Relaxed structures: Fm-3m YP(100) on F-43m BeS(100)

8 cells of YP(100) on 10 of BeS(100), with [010] along [02-1]; the film is strained by −4.1% and −4.1% in the plane and +0.6% along its normal. The learned potential PET-MAD placed the film on the substrate, for up to three pairs of terminations. DFT then relaxed up to 6 Å on each side of the interface, with the rest of the substrate held and the rest of the film rigid, and the same atoms of each slab alone.

The interface (80 Be, 40 P, 80 S and 40 Y atoms), relaxed in r2SCAN+rVV10:
240
Lattice="-3.4399 10.3196 0 -10.3196 -3.4399 0 0 0 48" pbc="T T F"
S -6.883 -1.716 6.997
S -10.322 1.724 6.997
S -3.443 1.724 6.997
S -6.883 5.164 6.997
S -3.443 8.604 6.997
Be -8.174 -1.722 8.421
Be -5.594 -1.722 8.422
Be -11.614 1.718 8.421
Be -9.034 1.718 8.422
Be -4.734 1.718 8.421
Be -2.154 1.718 8.422
Be -12.473 5.158 8.422
Be -8.174 5.158 8.421
Be -5.594 5.158 8.422
Be -4.734 8.598 8.421
S -8.6 -0.002 9.513
S -5.164 -0.002 9.514
S -1.72 -0.002 9.513
S -12.04 3.438 9.513
S -8.604 3.438 9.514
S -5.16 3.438 9.513
S -1.725 3.438 9.514
S -12.044 6.878 9.514
S -8.6 6.878 9.513
S -5.164 6.878 9.514
Be -10.322 -3.418 10.74
Be -10.322 -0.024 10.735
Be -6.882 0.022 10.74
Be -3.442 -0.024 10.735
Be -6.882 3.416 10.735
Be -10.322 3.462 10.74
Be -3.442 3.462 10.74
Be -10.322 6.855 10.735
Be -6.882 6.901 10.74
Be -3.442 6.855 10.735
S -6.879 -1.723 11.932
S -10.319 1.717 11.932
S -3.44 1.717 11.932
S -6.879 5.157 11.932
S -3.44 8.597 11.932
S -10.319 -1.719 11.955
S -6.88 1.721 11.955
S -10.319 5.161 11.955
S -3.44 5.16 11.955
S -6.88 8.6 11.955
Be -8.6 -1.72 13.153
Be -5.16 -1.72 13.153
Be -8.6 1.72 13.153
Be -5.16 1.72 13.153
Be -1.72 1.72 13.153
Be -12.04 5.16 13.153
Be -8.6 5.16 13.153
Be -5.16 5.16 13.153
Be -1.72 5.16 13.153
Be -5.16 8.6 13.153
S -8.6 0 14.369
S -5.16 0 14.369
S -1.72 0 14.369
S -12.04 3.44 14.369
S -8.6 3.44 14.369
S -5.16 3.44 14.369
S -1.72 3.44 14.369
S -12.04 6.88 14.369
S -8.6 6.88 14.369
S -5.16 6.88 14.369
Be -10.32 0 15.585
Be -6.88 0 15.585
Be -3.44 0 15.585
Be 0 0 15.585
Be -10.32 3.44 15.585
Be -6.88 3.44 15.585
Be -3.44 3.44 15.585
Be -10.32 6.88 15.585
Be -6.88 6.88 15.585
Be -3.44 6.88 15.585
S -10.32 -1.72 16.801
S -6.88 -1.72 16.801
S -10.32 1.72 16.801
S -6.88 1.72 16.801
S -3.44 1.72 16.801
S -10.32 5.16 16.801
S -6.88 5.16 16.801
S -3.44 5.16 16.801
S -6.88 8.6 16.801
S -3.44 8.6 16.801
Be -8.6 -1.72 18.017
Be -5.16 -1.72 18.017
Be -8.6 1.72 18.017
Be -5.16 1.72 18.017
Be -1.72 1.72 18.017
Be -12.04 5.16 18.017
Be -8.6 5.16 18.017
Be -5.16 5.16 18.017
Be -1.72 5.16 18.017
Be -5.16 8.6 18.017
S -8.6 0 19.233
S -5.16 0 19.233
S -1.72 0 19.233
S -12.04 3.44 19.233
S -8.6 3.44 19.233
S -5.16 3.44 19.233
S -1.72 3.44 19.233
S -12.04 6.88 19.233
S -8.6 6.88 19.233
S -5.16 6.88 19.233
Be -10.32 0 20.45
Be -6.88 0 20.45
Be -3.44 0 20.45
Be 0 0 20.45
Be -10.32 3.44 20.45
Be -6.88 3.44 20.45
Be -3.44 3.44 20.45
Be -10.32 6.88 20.45
Be -6.88 6.88 20.45
Be -3.44 6.88 20.45
S -10.327 -1.723 21.669
S -6.884 -1.717 21.651
S -10.319 1.722 21.654
S -6.88 1.72 21.684
S -3.44 1.718 21.654
S -10.321 5.161 21.66
S -6.875 5.157 21.651
S -3.433 5.162 21.67
S -6.877 8.599 21.661
S -3.44 8.599 21.654
Be -8.59 -1.715 22.865
Be -5.174 -1.712 22.856
Be -12.014 1.73 22.877
Be -8.63 1.721 22.886
Be -5.13 1.719 22.887
Be -1.744 1.709 22.876
Be -12.053 5.169 22.865
Be -8.585 5.154 22.855
Be -5.169 5.154 22.867
Be -5.145 8.589 22.867
S -8.624 -0.014 24.105
S -5.143 -0.013 24.105
S -1.732 -0.027 24.104
S -1.719 3.438 24.091
S -12.026 3.466 24.104
S -8.617 3.454 24.102
S -5.136 3.453 24.108
S -12.042 6.889 24.093
S -8.6 6.881 24.057
S -5.156 6.869 24.095
Be -6.885 0.444 25.138
Be -6.878 2.995 25.137
Be -10.33 -3.061 25.184
Be -3.434 -0.464 25.225
Be -10.35 -0.448 25.202
Be -10.323 3.902 25.226
Be -3.407 3.887 25.2
Be -10.307 6.516 25.166
Be -3.426 6.497 25.185
Be -6.893 7.248 25.167
S -10.396 -1.764 26.619
S -6.886 1.72 26.579
S -10.249 5.245 26.628
S -3.355 5.2 26.62
S -6.946 8.516 26.631
P -3.39 8.588 29.438
Y -11.109 5.978 29.547
P -8.492 -1.737 29.582
P -3.38 0.041 29.59
Y -0.784 0.873 29.551
P -10.273 3.375 29.586
P -1.667 3.43 29.591
P -5.162 5.153 29.594
Y -2.552 5.985 29.553
P -8.547 6.865 29.611
Y -5.987 7.757 29.553
Y -5.941 -0.866 29.714
Y -9.391 0.829 29.713
P -6.824 1.706 29.729
Y -4.26 2.588 29.721
Y -7.71 4.278 29.719
P -0.795 0.847 32.439
P -11.129 5.996 32.44
P -2.538 6.009 32.44
P -5.965 7.739 32.441
Y -3.387 8.588 32.399
Y -8.54 -1.748 32.455
P -5.956 -0.874 32.499
Y -3.37 -0.007 32.458
P -9.407 0.838 32.497
Y -6.826 1.707 32.521
P -4.245 2.577 32.501
Y -10.283 3.422 32.456
Y -1.666 3.428 32.455
P -7.697 4.287 32.501
Y -5.112 5.163 32.46
Y -8.547 6.867 32.46
P -8.546 -1.733 35.335
Y -5.966 -0.873 35.335
P -3.387 -0.013 35.335
Y -9.406 0.847 35.335
Y -0.807 0.847 35.335
P -6.826 1.707 35.335
Y -4.247 2.567 35.335
P -10.266 3.427 35.335
P -1.667 3.427 35.335
Y -7.686 4.287 35.335
P -5.106 5.147 35.335
Y -11.126 6.007 35.335
Y -2.527 6.007 35.335
P -8.546 6.867 35.335
Y -5.966 7.727 35.335
P -3.387 8.587 35.335
Y -8.546 -1.729 38.192
P -5.968 -0.868 38.174
Y -3.386 -0.009 38.192
P -9.408 0.852 38.174
P -0.808 0.852 38.174
Y -6.826 1.711 38.192
P -4.248 2.572 38.174
Y -10.265 3.431 38.192
Y -1.666 3.431 38.192
P -7.688 4.292 38.174
Y -5.106 5.151 38.192
P -11.128 6.012 38.174
P -2.528 6.012 38.174
Y -8.546 6.871 38.192
P -5.968 7.732 38.174
Y -3.386 8.591 38.192
Y -5.966 -0.868 40.954
Y -9.406 0.852 40.954
Y -0.806 0.852 40.954
Y -4.246 2.572 40.954
Y -7.686 4.292 40.954
Y -11.125 6.012 40.954
Y -2.526 6.012 40.954
Y -5.966 7.732 40.954
P -8.545 -1.727 41.087
P -3.386 -0.007 41.087
P -6.826 1.713 41.087
P -10.265 3.433 41.087
P -1.666 3.433 41.087
P -5.106 5.153 41.087
P -8.545 6.873 41.087
P -3.386 8.593 41.087

The strained slab of Fm-3m YP(100) alone (40 P and 40 Y atoms), relaxed in r2SCAN+rVV10:
80
Lattice="-3.4399 10.3196 0 -10.3196 -3.4399 0 0 0 25.6" pbc="T T F"
P -8.544 -1.732 7.049
P -3.384 -0.012 7.05
P -6.824 1.708 7.05
P -10.264 3.428 7.049
P -1.664 3.427 7.049
P -5.104 5.147 7.049
P -8.544 6.867 7.049
P -3.384 8.587 7.05
Y -5.963 -0.873 7.181
Y -9.404 0.847 7.18
Y -0.803 0.847 7.18
Y -4.244 2.567 7.181
Y -7.684 4.287 7.181
Y -11.124 6.007 7.18
Y -2.524 6.006 7.18
Y -5.963 7.727 7.181
Y -8.544 -1.735 9.938
Y -3.385 -0.015 9.941
Y -6.825 1.705 9.938
Y -10.264 3.425 9.939
Y -1.665 3.425 9.938
Y -5.104 5.145 9.938
Y -8.544 6.865 9.938
Y -3.385 8.585 9.94
P -5.966 -0.873 9.96
P -9.406 0.847 9.96
P -0.806 0.847 9.96
P -4.246 2.567 9.96
P -7.686 4.287 9.96
P -11.126 6.007 9.96
P -2.526 6.007 9.96
P -5.966 7.727 9.96
P -8.542 -1.737 12.799
Y -5.962 -0.877 12.799
P -3.382 -0.017 12.799
Y -9.402 0.843 12.799
Y -0.802 0.843 12.799
P -6.822 1.703 12.799
Y -4.242 2.563 12.799
P -10.262 3.423 12.799
P -1.662 3.423 12.799
Y -7.682 4.283 12.799
P -5.102 5.143 12.799
Y -11.122 6.003 12.799
Y -2.522 6.003 12.799
P -8.542 6.863 12.799
Y -5.962 7.723 12.799
P -3.382 8.583 12.799
P -5.964 -0.872 15.639
P -9.404 0.848 15.639
P -0.804 0.848 15.639
P -4.244 2.568 15.639
P -7.684 4.288 15.639
P -11.124 6.008 15.639
P -2.524 6.008 15.639
P -5.964 7.728 15.639
Y -8.541 -1.733 15.657
Y -3.381 -0.013 15.657
Y -6.821 1.707 15.657
Y -10.261 3.427 15.657
Y -1.662 3.427 15.657
Y -5.101 5.147 15.657
Y -8.541 6.867 15.657
Y -3.382 8.586 15.657
Y -5.961 -0.872 18.418
Y -9.401 0.848 18.418
Y -0.802 0.848 18.418
Y -4.242 2.568 18.418
Y -7.681 4.288 18.418
Y -11.121 6.008 18.418
Y -2.522 6.008 18.418
Y -5.961 7.728 18.418
P -8.541 -1.731 18.551
P -3.381 -0.011 18.551
P -6.821 1.709 18.551
P -10.261 3.429 18.551
P -1.661 3.429 18.551
P -5.101 5.148 18.551
P -8.541 6.868 18.551
P -3.381 8.588 18.551
